Relaxed structures from a DFT study of interstitial F in amorphous Ga-Zn oxide (Ga:Zn = 1:1)

They can include metastable forms and reference structures, such as a clean host or a free molecule. Learned potentials proposed many of the starting structures, and made any amorphous part.

A periodic cell (FGa36O90Zn36, charge -1), relaxed in r2SCAN:
163
Lattice="12.6629 0 0 0 12.6629 0 0 0 12.6629" pbc="T T T"
Ga 1.305 5.199 0.081
O 12.023 12.059 0.067
O 0.98 7.009 0.182
Ga 0.575 10.684 0.32
O 9.263 0.862 0.443
O 6.543 1.551 0.384
Ga 3.627 9.942 0.414
Zn 7.644 12.469 0.383
Zn 2.335 0.49 0.473
O 2.318 11.207 0.497
O 3.531 1.996 0.556
Ga 12.313 7.901 1.078
Ga 10.867 0.413 1.165
O 11.877 1.972 1.238
O 8.004 3.749 1.28
O 0.445 4.168 1.405
O 8.85 6.388 1.403
Ga 6.981 6.38 1.484
Ga 9.551 4.621 1.607
Ga 7.731 9.508 1.551
O 0.392 9.491 1.701
O 7.095 11.211 1.721
O 4.178 6.506 2.002
O 6.544 8.154 2.034
O 3.76 9.357 2.111
O 1.396 0.593 2.198
Zn 6.861 2.556 2.201
O 11.571 6.859 2.334
Ga 3.808 2.24 2.362
O 5.139 3.458 2.404
Ga 0.64 2.339 2.451
O 9.339 9.19 2.499
O 10.476 12.215 2.74
Ga 4.855 8.054 2.781
O 4.281 0.497 2.893
Zn 1.894 9.349 2.937
O 10.561 4.249 3.045
Zn 12.305 5.182 3.002
O 2.331 3.015 3.086
Ga 4.657 5.078 3.105
O 6.472 5.639 3.117
Zn 9.861 7.317 3.088
Zn 6.063 12.224 3.102
O 7.292 1.153 3.524
Ga 10.147 10.516 3.494
Ga 2.581 12.621 3.461
Zn 9.074 0.395 3.892
O 2.485 10.856 3.996
O 12.587 2.444 4.185
O 1.418 8.081 4.302
O 8.923 6.44 4.468
Ga 7.557 5.3 4.601
O 4.726 8.252 4.598
O 11.532 10.017 4.578
O 5.926 11.014 4.574
O 8.864 11.242 4.637
Zn 10.123 3.318 4.689
O 8.069 3.544 4.728
O 3.738 5.251 4.659
O 0.659 5.207 4.776
Zn 1.585 3.394 4.874
Zn 4.226 10.244 4.86
Zn 2.309 6.511 5.024
O 2.26 0.607 5.146
Ga 12.522 8.548 5.132
Ga 6.958 2.125 5.168
Zn 12.222 0.967 5.268
O 10.179 1.374 5.299
O 5.226 2.572 5.32
O 11.281 7.217 5.26
Ga 7.439 10.504 5.531
O 7.578 8.662 5.636
Ga 6.032 7.69 5.823
Zn 1.707 11.422 5.793
Zn 3.807 1.401 5.95
Ga 11.98 5.68 5.986
O 6.476 5.889 6
Zn 9.294 7.582 5.998
Zn 4.433 4.22 6.155
O 10.79 4.305 6.266
O 0.004 12.124 6.338
O 7.587 0.94 6.46
O 2.652 3.109 6.452
Zn 11.228 10.604 6.505
O 3.227 10.445 6.557
Ga 9.408 0.75 6.891
O 2.537 6.997 6.941
O 0.113 9.186 6.914
F 9.999 9.033 7.114
O 4.611 0.17 7.18
O 7.129 10.991 7.281
O 5.321 8.197 7.449
Zn 3.313 8.677 7.374
O 9.993 11.762 7.361
Ga 9.793 4.744 7.745
O 9.258 6.517 7.739
Ga 6.369 12.644 7.689
O 8.263 3.782 7.817
Zn 6.83 5.045 7.831
O 12.231 6.187 7.753
O 5.078 4.212 7.938
Zn 0.525 0.112 8.103
O 0.272 2.095 8.123
Ga 1.845 3.015 8.081
Ga 3.724 11.372 8.133
Ga 12.489 7.961 8.238
Zn 6.579 9.525 8.486
O 9.725 1.4 8.636
Ga 2.315 6.299 8.594
O 2.351 12.444 8.771
O 1.614 4.634 8.891
Zn 5.263 6.878 8.94
Zn 5.147 2.61 8.958
O 6.523 1.261 9.066
O 3.133 9.679 9.076
O 5.362 11.231 9.104
Zn 11.348 2.326 9.228
Zn 8.098 2.377 9.155
Ga 9.461 7.645 9.161
Zn 10.242 11.915 9.229
O 3.124 2.521 9.387
O 10.707 4.338 9.395
O 1.065 7.349 9.533
O 11.162 8.354 9.492
Zn 12.542 5.18 9.587
O 6.837 5.966 9.609
O 8.153 8.833 9.556
O 12.102 12.316 9.595
O 3.702 6.205 9.767
O 5.695 8.472 10.091
Ga 2.798 0.871 10.152
Zn 3.416 4.359 10.47
Ga 4.169 9.281 10.493
O 9.3 6.548 10.815
O 10.123 10.787 10.768
Ga 5.626 11.905 10.781
O 5.177 3.407 10.948
O 8.22 3.529 10.873
Ga 9.64 4.739 10.898
O 4.429 0.618 11.035
Zn 7.116 7.533 11
Ga 11.372 9.491 10.969
Zn 8.32 10.187 11.003
Zn 6.554 4.733 11.063
Ga 12.405 0.418 11.19
O 11.491 2.018 11.169
O 7.353 11.824 11.243
Zn 1.499 8.069 11.26
O 1.508 0.867 11.428
O 0.219 4.49 11.412
O 0.489 9.779 11.364
O 4.738 10.568 11.772
O 3.35 8.374 11.982
Ga 5.016 2.03 12.157
O 3.038 5.024 12.265
Zn 8.376 2.445 12.495
Ga 11.924 3.283 12.513
O 6.211 6.209 12.458
O 11.062 8.468 12.501
O 8.012 8.862 12.463
O 10.363 4.34 12.584
Zn 4.151 6.535 12.646
Zn 9.457 7.501 12.564

A periodic cell (FGa36O90Zn36, charge -1), relaxed in HSE06:
163
Lattice="12.6629 0 0 0 12.6629 0 0 0 12.6629" pbc="T T T"
Ga 1.298 5.2 0.081
O 12.029 12.061 0.067
O 0.973 7.006 0.18
Ga 0.569 10.679 0.316
O 9.274 0.847 0.423
O 6.546 1.554 0.377
Ga 3.613 9.932 0.408
Zn 7.643 12.47 0.374
Zn 2.348 0.48 0.466
O 3.548 1.987 0.546
O 2.31 11.196 0.49
Ga 12.312 7.899 1.075
Ga 10.869 0.41 1.162
O 11.882 1.965 1.241
O 8.023 3.727 1.291
O 0.443 4.163 1.399
O 8.844 6.378 1.404
Ga 6.979 6.392 1.487
Ga 9.552 4.618 1.61
Ga 7.734 9.51 1.554
O 0.393 9.484 1.691
O 7.102 11.21 1.718
O 4.194 6.508 2.009
O 6.546 8.16 2.038
O 3.754 9.341 2.098
O 1.415 0.592 2.191
Zn 6.848 2.558 2.196
Ga 3.804 2.242 2.348
O 11.57 6.858 2.327
O 5.129 3.46 2.413
Ga 0.644 2.323 2.453
O 9.338 9.197 2.502
O 10.471 12.213 2.734
Ga 4.859 8.06 2.78
O 4.285 0.502 2.876
Zn 1.888 9.348 2.941
O 10.554 4.251 3.049
Zn 12.301 5.179 2.997
O 2.33 3.011 3.071
Ga 4.662 5.081 3.11
O 6.477 5.633 3.11
Zn 9.862 7.318 3.086
Zn 6.071 12.226 3.103
Ga 2.596 12.619 3.45
O 7.297 1.163 3.528
Ga 10.146 10.52 3.495
Zn 9.075 0.391 3.898
O 2.498 10.859 3.984
O 12.604 2.426 4.182
O 1.406 8.083 4.306
O 8.914 6.457 4.468
Ga 7.554 5.315 4.601
O 4.744 8.263 4.592
O 11.531 10.016 4.572
O 5.93 11.028 4.583
O 8.862 11.239 4.635
Zn 10.099 3.337 4.703
O 8.056 3.56 4.74
O 3.741 5.256 4.657
O 0.653 5.203 4.779
Zn 1.587 3.389 4.863
Zn 4.233 10.248 4.864
Zn 2.296 6.508 5.033
O 2.284 0.602 5.128
Ga 12.513 8.547 5.136
Ga 6.962 2.128 5.167
Zn 12.2 0.965 5.271
O 10.173 1.38 5.303
O 5.234 2.566 5.324
O 11.281 7.215 5.259
Ga 7.439 10.513 5.538
O 7.57 8.676 5.652
Ga 6.032 7.7 5.829
Zn 1.723 11.436 5.778
Zn 3.816 1.395 5.952
Ga 11.978 5.683 5.984
O 6.484 5.906 5.998
Zn 9.287 7.585 6.009
Zn 4.426 4.204 6.151
O 10.787 4.315 6.272
O 0.021 12.129 6.338
O 7.593 0.949 6.459
O 2.646 3.102 6.452
Zn 11.239 10.608 6.502
O 3.232 10.452 6.559
Ga 9.408 0.75 6.893
O 2.531 7.004 6.945
O 0.102 9.174 6.916
F 10.001 9.043 7.104
O 4.615 0.17 7.191
O 7.128 11.006 7.284
Zn 3.312 8.683 7.377
O 10.008 11.773 7.359
O 5.317 8.198 7.45
O 12.231 6.186 7.746
Ga 6.371 12.655 7.684
O 8.276 3.795 7.83
Ga 9.803 4.752 7.755
Zn 6.835 5.042 7.826
O 9.268 6.519 7.75
O 5.088 4.21 7.929
Zn 0.53 0.112 8.11
O 0.279 2.093 8.128
Ga 1.845 3.015 8.08
Ga 3.726 11.372 8.134
Ga 12.47 7.955 8.238
Zn 6.575 9.525 8.482
O 9.729 1.402 8.633
Ga 2.294 6.297 8.586
O 2.361 12.447 8.773
O 1.601 4.633 8.876
Zn 5.251 6.882 8.949
Zn 5.144 2.615 8.961
O 6.529 1.271 9.052
O 3.128 9.682 9.078
O 5.354 11.221 9.107
Zn 11.355 2.317 9.236
Zn 8.108 2.38 9.152
Ga 9.448 7.63 9.182
Zn 10.253 11.924 9.23
O 3.119 2.525 9.388
O 10.71 4.339 9.402
O 1.048 7.343 9.529
O 11.148 8.342 9.495
Zn 12.543 5.183 9.593
O 6.826 5.97 9.607
O 8.143 8.821 9.564
O 12.103 12.336 9.606
O 3.683 6.199 9.747
Ga 2.805 0.875 10.148
O 5.681 8.474 10.096
Zn 3.419 4.365 10.473
Ga 4.162 9.289 10.491
O 9.297 6.533 10.823
O 10.124 10.771 10.754
Ga 5.618 11.891 10.78
O 8.228 3.529 10.879
Ga 9.648 4.729 10.904
O 4.44 0.62 11.021
O 5.179 3.411 10.951
Zn 7.098 7.537 11.002
Ga 11.365 9.477 10.969
Zn 8.324 10.18 11.008
Zn 6.563 4.734 11.06
Ga 12.418 0.424 11.199
O 11.514 2.023 11.179
O 7.337 11.806 11.246
Zn 1.49 8.065 11.256
O 1.522 0.855 11.423
O 0.212 4.495 11.419
O 0.474 9.772 11.367
O 4.718 10.571 11.771
O 3.343 8.376 11.972
Ga 5.025 2.025 12.145
O 3.027 5.031 12.265
Zn 8.385 2.441 12.503
Ga 11.93 3.285 12.524
O 6.214 6.209 12.466
O 11.06 8.457 12.498
O 8.013 8.858 12.472
O 10.364 4.332 12.59
Zn 9.453 7.495 12.566
Zn 4.146 6.531 12.659
